Relaxed structures from a DFT study of a Si dangling bond (backed by two Si and one O) near the interface of Al2O3/SiO2 on Si(001)

They can include metastable forms and reference structures, such as a clean host or a free molecule. Learned potentials proposed many of the starting structures, and made any amorphous part.

A periodic cell (Al84H7O238Si236, net moment 1 μB), relaxed in HSE06:
565
Lattice="10.8885 10.8885 0 -10.8885 10.8885 0 -0.3053 0.1939 35.7492" pbc="T T T"
Si -3.8 7.083 0.098
Si -3.778 17.964 0.095
Si 1.056 6.56 0.286
Si 1.062 17.438 0.291
Si 9.309 9.332 0.432
Si -1.638 9.365 0.415
Si -4.281 12.018 0.434
Si 6.624 12.022 0.419
Si -1.052 4.274 0.539
Si -1.045 15.151 0.537
Si -6.581 9.945 0.563
Si 4.33 9.938 0.56
Si -8.891 12.684 0.646
Si 2.012 12.67 0.633
Si -7.277 14.442 0.554
Si 3.62 14.432 0.552
Si -5.411 8.157 1.539
Si 5.5 8.153 1.535
Si 2.696 5.436 1.616
Si -2.718 5.524 1.61
Si 2.7 16.311 1.615
Si -2.708 16.403 1.614
Si 0.006 8.199 1.652
Si 8.183 10.894 1.749
Si -5.441 13.601 1.748
Si 5.458 13.595 1.744
Si 0.029 19.055 1.688
Si 0.158 2.73 1.783
Si -2.74 10.887 1.785
Si 0.162 13.599 1.772
Si -8.019 11.028 2.031
Si 2.879 11.017 2.023
Si -6.774 6.804 2.929
Si 4.122 6.809 2.925
Si -1.289 1.369 3.044
Si -4.05 4.141 2.994
Si -1.296 12.254 3.047
Si -4.05 15.028 2.996
Si 1.421 4.149 3.15
Si -1.353 6.847 3.051
Si -9.498 9.541 3.073
Si -4.1 9.488 3.073
Si 1.385 9.54 3.06
Si 6.816 9.493 3.052
Si 1.42 15.021 3.144
Si -1.348 17.714 3.068
Si -6.652 12.34 3.326
Si 4.243 12.333 3.319
Si -2.669 2.761 4.365
Si -5.421 5.481 4.369
Si 0.001 5.482 4.442
Si -8.108 8.156 4.374
Si -2.698 8.189 4.434
Si 2.78 8.159 4.365
Si -10.856 10.902 4.435
Si 0.032 10.9 4.432
Si -2.669 13.65 4.37
Si -5.419 16.372 4.368
Si -2.69 19.078 4.43
Si 5.548 10.85 4.519
Si -5.353 10.854 4.531
Si -8.101 13.709 4.534
Si 2.791 13.7 4.529
Si 0.005 16.349 4.451
Si -1.338 4.097 5.79
Si -4.063 6.823 5.767
Si 1.409 6.829 5.761
Si -6.777 9.51 5.806
Si 4.117 9.512 5.796
Si -1.331 9.552 5.791
Si -9.491 12.282 5.792
Si -3.977 12.271 5.787
Si 1.399 12.278 5.79
Si 6.913 12.271 5.784
Si -1.338 14.977 5.8
Si -6.734 15.056 5.834
Si 4.153 15.052 5.832
Si -4.06 17.716 5.764
Si 1.408 17.71 5.763
Si -1.329 20.441 5.793
Si -2.7 5.471 7.135
Si 0.051 8.189 7.122
Si -8.133 10.907 7.137
Si 2.759 10.906 7.133
Si -5.367 13.633 7.122
Si 5.522 13.631 7.12
Si -2.699 16.361 7.134
Si 0.052 19.075 7.122
Si 0.042 2.747 7.162
Si 2.759 5.5 7.169
Si -5.403 8.168 7.168
Si 5.485 8.17 7.164
Si -2.654 10.921 7.173
Si 8.235 10.921 7.172
Si 0.044 13.628 7.167
Si 2.76 16.384 7.17
Si -1.296 1.375 8.53
Si -4.051 4.116 8.495
Si 1.408 4.12 8.525
Si -6.78 6.84 8.537
Si -1.311 6.83 8.485
Si 4.108 6.842 8.536
Si -9.482 9.537 8.489
Si -4.03 9.547 8.515
Si 1.408 9.538 8.488
Si 6.858 9.548 8.513
Si -6.746 12.276 8.469
Si -1.295 12.26 8.534
Si 4.143 12.274 8.468
Si -4.051 15.007 8.495
Si 1.408 15.006 8.527
Si -1.311 17.719 8.486
Si -2.669 2.775 9.825
Si -5.433 10.893 9.85
Si 5.456 10.892 9.849
Si -2.669 13.664 9.825
Si -5.433 5.454 9.867
Si 0.046 5.502 9.884
Si -8.14 8.202 9.889
Si -2.648 8.187 9.875
Si 2.748 8.203 9.889
Si -10.826 10.87 9.862
Si 0.064 10.867 9.864
Si -8.074 13.646 9.852
Si 2.815 13.645 9.853
Si -5.433 16.344 9.867
Si 0.046 16.39 9.884
Si -2.649 19.076 9.875
Si -9.418 12.227 11.144
Si 1.47 12.227 11.145
Si -4.061 12.304 11.118
Si 6.827 12.303 11.118
Si -1.327 4.127 11.205
Si -4.059 6.819 11.183
Si -1.327 15.015 11.206
Si -4.059 17.709 11.183
Si 1.401 6.866 11.286
Si -6.784 9.536 11.259
Si -1.251 9.501 11.272
Si 4.104 9.537 11.259
Si -6.78 15.028 11.288
Si 4.109 15.027 11.289
Si 1.401 17.755 11.286
Si -1.251 20.392 11.271
Si 0.132 2.735 12.417
Si -2.675 10.965 12.416
Si 8.213 10.965 12.416
Si 0.132 13.624 12.417
Si -2.731 5.477 12.562
Si -5.412 8.138 12.581
Si 5.476 8.138 12.581
Si -8.149 10.901 12.618
Si 2.74 10.901 12.618
Si -5.363 13.63 12.552
Si 5.526 13.629 12.553
Si -2.732 16.366 12.561
Si 2.731 5.519 12.688
Si 2.732 16.407 12.688
Si 0.093 8.17 12.77
Si 0.093 19.059 12.769
Si -1.274 1.431 13.702
Si -4.02 9.618 13.745
Si 6.868 9.618 13.745
Si -1.275 12.32 13.702
Si 1.297 4.08 13.932
Si -6.761 12.3 13.874
Si 4.128 12.3 13.875
Si 1.297 14.969 13.932
Si -4.014 4.07 13.962
Si -1.382 6.723 14.018
Si -4.015 14.96 13.962
Si -1.382 17.612 14.017
Si -6.721 6.827 14.099
Si 4.167 6.827 14.099
Si -9.424 9.617 14.173
Si 1.464 9.618 14.172
Si -2.216 3.052 15.083
Si -2.5 8.503 15.094
Si -5.475 10.809 15.109
Si 5.413 10.809 15.11
Si -2.216 13.94 15.083
Si -2.5 19.391 15.092
Si -0.544 4.85 15.21
Si -0.321 10.822 15.226
Si 10.568 10.822 15.226
Si -7.961 13.837 15.175
Si 2.927 13.837 15.175
Si -0.545 15.739 15.21
Si -5.631 15.988 15.34
Si 5.258 15.988 15.339
Si -7.683 8.543 15.438
Si 3.203 8.544 15.435
O -1.274 9.517 15.378
O -1.274 20.406 15.377
O -6.497 9.634 15.604
O 4.392 9.632 15.604
O -6.857 14.953 15.598
O 4.032 14.953 15.598
H -4.826 11.416 16.297
H 6.062 11.415 16.298
O -2.592 13.109 16.467
O 8.297 13.109 16.467
H -0.154 5.163 16.613
O -3.168 8.34 16.584
O 7.721 8.339 16.582
O -8.551 13.254 16.582
O 2.337 13.256 16.582
H -0.154 16.053 16.612
O -0.452 0.653 16.696
O -0.452 11.542 16.696
O -5.079 5.359 16.845
O -5.082 16.248 16.847
O -7.956 8.172 17.028
O 2.925 8.175 17.024
Si -1.7 12.221 17.504
Si 9.189 12.222 17.504
Si -2.802 7.827 18.045
Si -2.803 18.715 18.043
O -3.004 6.246 18.063
O -3.004 17.134 18.061
O -7.05 10.405 18.241
O 3.836 10.406 18.24
Si -8.306 13.268 18.168
Si 2.581 13.27 18.168
Si -4.381 5.419 18.286
O -2.569 11.169 18.349
O 8.319 11.169 18.349
Si -4.381 16.308 18.287
Si -7.626 8.903 18.432
Si 3.258 8.904 18.428
O -1.072 2.431 18.514
O -6.737 12.895 18.54
O 4.15 12.896 18.54
O -1.073 13.319 18.514
O -1.311 8.065 18.625
O -1.312 18.953 18.625
O 2.31 3.833 18.851
O -9.257 12.181 18.882
O 1.631 12.183 18.883
O 2.31 14.723 18.851
O -3.948 4.02 18.97
O -3.947 14.91 18.971
O -3.804 8.651 19.143
O 7.084 8.652 19.139
O -9.043 9.03 19.232
O 1.843 9.032 19.231
Si -6.558 11.491 19.313
Si 4.329 11.491 19.312
O -5.212 6.155 19.411
O 5.68 6.156 19.415
O -6.678 8.266 19.522
O 4.207 8.262 19.513
Al -3.283 10.362 19.689
Al 7.604 10.362 19.688
O -5.053 11.126 19.892
O 5.834 11.126 19.891
Si -0.941 2.716 20.07
Al -5.15 7.729 20.058
Al 5.736 7.733 20.054
Si -0.941 13.604 20.07
O 0.099 3.913 20.282
Si 1.713 4.033 20.348
Si -1.212 8.025 20.253
O 0.098 14.801 20.282
Si 1.712 14.922 20.348
Si -1.214 18.914 20.253
Si -3.818 3.801 20.567
O -1.716 9.551 20.621
O 9.17 9.551 20.62
Al -9.35 11.913 20.577
Al 1.539 11.914 20.577
Si -3.818 14.69 20.568
O -7.399 11.594 20.746
O 3.489 11.594 20.745
O -0.344 1.331 20.819
O -2.35 3.092 20.751
Si 1.56 8.777 20.77
O -0.344 12.219 20.819
O -2.35 13.98 20.752
Si 1.56 19.666 20.771
O -1.967 6.804 20.897
O 0.259 7.89 20.863
O -1.968 17.692 20.897
O 0.258 18.78 20.863
O 2.153 5.418 20.953
O -4.983 13.705 21.038
O 5.905 13.705 21.038
O 2.149 16.308 20.954
O 2.144 2.669 21.243
O 2.143 13.559 21.243
O -3.091 11.353 21.293
O 7.797 11.354 21.291
Al -4.648 12.072 21.415
Al 6.239 12.072 21.414
O -9.504 10.272 21.49
O 1.384 10.272 21.489
O -3.734 5.044 21.635
Al -1.403 10.978 21.647
Al 9.484 10.979 21.646
O -3.733 15.931 21.637
O -4.845 7.986 21.745
O 6.039 8.003 21.737
O 2.527 8.151 21.927
O 2.524 19.04 21.93
Al -2.09 5.629 22.158
Al 2.851 6.385 22.174
Al -7.342 12.812 22.233
Al 3.546 12.813 22.233
Al -2.089 16.517 22.158
Al 2.847 17.274 22.175
O 4.472 5.827 22.511
O 4.468 16.716 22.511
O -5.744 12.043 22.787
O 5.143 12.043 22.786
O -1.035 4.527 22.898
O -1.033 15.415 22.9
Al -4.634 5.955 23.048
Al -8.544 9.925 23.059
Al 2.344 9.927 23.057
Al -4.631 16.837 23.053
Al -5.324 8.63 23.246
Al 5.563 8.631 23.244
O -0.892 10.881 23.252
O 9.996 10.882 23.251
O -8.296 11.711 23.377
O 2.591 11.713 23.375
O -6.849 9.539 23.524
O 4.038 9.539 23.53
O -7.538 14.05 23.546
O 3.351 14.05 23.547
O -2.829 6.441 23.552
O -2.828 17.328 23.553
O 2.324 5.832 23.781
O 2.322 16.72 23.783
Al 4.005 4.765 23.931
Al 4.005 15.655 23.931
O -4.497 9.995 24.094
O 6.391 9.995 24.092
O -5.017 15.428 24.07
O 5.871 15.433 24.068
Al -5.968 10.998 24.165
Al 4.921 10.999 24.164
O 0.498 2.469 24.252
O -5.094 7.275 24.293
O 5.797 7.275 24.289
O 0.498 13.357 24.252
Al -0.776 3.746 24.38
Al -0.776 14.634 24.381
Al -0.707 1.161 24.485
O -0.152 7.534 24.47
Al -0.707 12.049 24.486
Al -8.688 13.078 24.519
Al 2.201 13.079 24.519
O -0.151 18.422 24.472
O -9.224 9.426 24.618
O 1.663 9.427 24.615
Al 1.033 6.286 24.844
Al -1.884 7.209 24.794
Al 1.033 17.174 24.847
Al -1.884 18.097 24.795
O -1.929 2.366 24.903
O -1.929 13.254 24.906
O -2.055 8.948 25.031
O -2.054 19.836 25.032
Al -0.142 9.269 25.232
Al -0.141 20.157 25.234
O -0.063 4.975 25.423
O -0.063 15.863 25.425
Al -3.564 9.628 25.549
Al 7.324 9.629 25.546
O 4.093 4.718 25.708
Al -7.754 9.397 25.685
Al 3.137 9.397 25.677
O -11.005 11.048 25.733
O -6.732 10.953 25.747
O -0.114 11.049 25.733
O 4.157 10.956 25.746
O 4.093 15.609 25.709
Al -4.961 15.142 25.804
Al 5.928 15.146 25.802
O -7.132 7.777 25.93
O 3.758 7.776 25.924
Al -5.49 7.204 26.018
Al 5.4 7.203 26.014
O -5.11 13.208 25.984
O 5.778 13.212 25.983
Al -3.255 13.023 26.22
Al 7.632 13.027 26.216
O -8.224 13.071 26.223
O 2.663 13.072 26.223
O -3.19 11.13 26.319
O 7.696 11.132 26.315
O -3.282 3.936 26.378
O -3.284 14.82 26.384
O 1.49 6.56 26.531
O -2.041 6.754 26.518
O 1.49 17.447 26.535
O -2.039 17.64 26.519
O -4.65 8.673 26.631
O 6.239 8.672 26.628
O -4.605 5.856 26.724
O -4.603 16.743 26.719
Al -6.566 12.608 26.83
Al 4.322 12.61 26.828
O -0.153 9.072 27.041
O -0.153 19.96 27.043
Al 0.275 5.357 27.207
Al 0.274 16.244 27.209
Al 3.323 4.699 27.253
Al -2.909 5.391 27.321
O -8.397 9.216 27.34
O 2.493 9.217 27.332
Al 3.321 15.59 27.254
Al -2.909 16.279 27.322
Al 2.631 7.451 27.544
Al -10.717 10.996 27.472
Al 0.174 10.995 27.471
Al 2.629 18.34 27.55
O 1.642 4.228 27.56
O 1.642 15.117 27.564
O -0.06 2.073 27.705
Al -1.292 7.937 27.726
O -0.06 12.962 27.71
Al -1.292 18.825 27.727
O -1.238 4.523 27.821
O -1.238 15.41 27.825
Al 1.661 2.42 27.877
Al 1.661 13.309 27.88
O 3.9 6.207 27.964
O -2.777 12.798 27.963
O 8.11 12.803 27.958
O -6.712 14.208 27.998
O 4.173 14.209 27.998
O 3.897 17.096 27.971
Al -2.762 10.967 28.068
Al 8.123 10.972 28.063
O -9.123 11.473 28.072
O 1.767 11.473 28.074
O -2.705 8.914 28.239
O 8.183 8.912 28.238
Al -1.421 2.869 28.432
Al -4.486 8.767 28.436
Al 6.405 8.765 28.432
O -6.528 11.597 28.411
O 4.362 11.598 28.408
Al -1.422 13.756 28.436
O -0.322 6.627 28.485
Al -7.859 10.363 28.51
Al 3.033 10.363 28.502
O -0.322 17.515 28.488
O -1.104 10.848 28.717
O 9.778 10.851 28.715
O -6.25 9.035 28.893
O 4.642 9.035 28.887
O -4.219 10.72 29.002
O 6.67 10.723 29
O -2.806 5.76 29.336
O -2.807 16.648 29.332
O -4.848 7.142 29.428
O 6.039 7.138 29.423
O 2.319 7.244 29.415
O 2.314 18.135 29.421
O 2.259 2.734 29.68
Al -0.985 5.308 29.661
Al -6.758 6.729 29.694
Al 4.133 6.729 29.687
Si -5.42 11.59 29.71
Si 5.468 11.591 29.708
O 2.258 13.624 29.687
Al -0.99 16.195 29.663
Al -6.853 14.157 29.772
Al 4.035 14.158 29.771
O -1.52 3.56 30.052
O -1.528 14.448 30.056
O 0.811 4.848 30.238
O -8.051 9.889 30.221
O 2.838 9.886 30.209
O -5.531 13.096 30.222
O 5.355 13.096 30.221
O 0.803 15.736 30.243
O 4.113 5.02 30.434
Si -0.931 10.758 30.364
Si 9.954 10.762 30.361
O 4.104 15.907 30.44
Si -3.774 6.478 30.465
Si -6.568 9.242 30.521
Si 4.322 9.241 30.515
Si -3.775 17.365 30.46
Al 1.234 6.703 30.735
O -1.203 9.222 30.719
O -10.32 11.069 30.687
O 0.569 11.066 30.703
Al 1.225 17.586 30.735
O -1.207 20.116 30.721
Si 1.388 3.451 30.936
O -5.739 10.56 30.947
O 5.15 10.559 30.942
O -1.95 11.819 30.928
O 8.94 11.825 30.933
Si 1.381 14.339 30.941
O -0.622 6.643 30.993
O -0.627 17.536 30.995
O -6.546 7.819 31.179
O 4.343 7.819 31.173
O -3.021 7.643 31.284
O -3.028 18.537 31.273
Al -1.442 2.515 31.479
Al -9.194 10.13 31.524
Al 1.707 10.126 31.522
Al -1.451 13.398 31.48
Si -1.474 7.911 31.582
Si -1.482 18.804 31.581
O 0.275 2.692 31.746
O -4.311 5.607 31.726
O 0.265 13.577 31.746
O -4.298 16.49 31.725
O 2.716 3.615 31.92
O 2.699 14.511 31.935
Si 3.389 5.092 31.988
O 2.244 6.154 32.03
O 1.194 8.444 31.952
Si 3.379 15.983 31.993
O 2.24 17.055 32.03
O 1.174 19.353 31.981
O -2.562 2.891 32.68
O 2.604 10.938 32.729
O -2.573 13.753 32.685
O -8.336 10.945 32.754
O 4.47 5.324 33.128
O -1.058 8.053 33.138
O 4.461 16.208 33.132
O -1.084 18.944 33.142
Si -4.84 5.56 33.294
Si -4.83 16.442 33.292
Si 0.514 8.368 33.464
Si 0.481 19.274 33.486
O 0.645 9.883 34.004
O -4.264 15.163 34.05
Si -3.148 3.122 34.112
O -4.259 4.288 34.051
Si -3.151 13.998 34.118
O 0.581 20.785 34.052
Si -8.927 10.778 34.221
Si 2.015 10.77 34.197
O -4.57 6.793 34.327
O -4.546 17.674 34.323
O 1.135 7.354 34.547
O 1.116 18.254 34.555
O -3.878 12.733 34.816
O 7.006 12.74 34.793
O -9.344 12.173 34.91
O 1.58 12.157 34.893
H -7.24 14.856 34.881
H 3.655 14.852 34.879
H -1.419 10.299 35.003
O -1.943 3.596 35.069
O -7.91 9.841 35.078
O 3.018 9.829 35.062
O -1.941 14.485 35.06
O -3.004 8.443 35.577
O 7.916 8.437 35.584
O -0.338 5.591 35.674
O -5.729 11.136 35.719
O 5.177 11.135 35.718
O -0.333 16.471 35.677
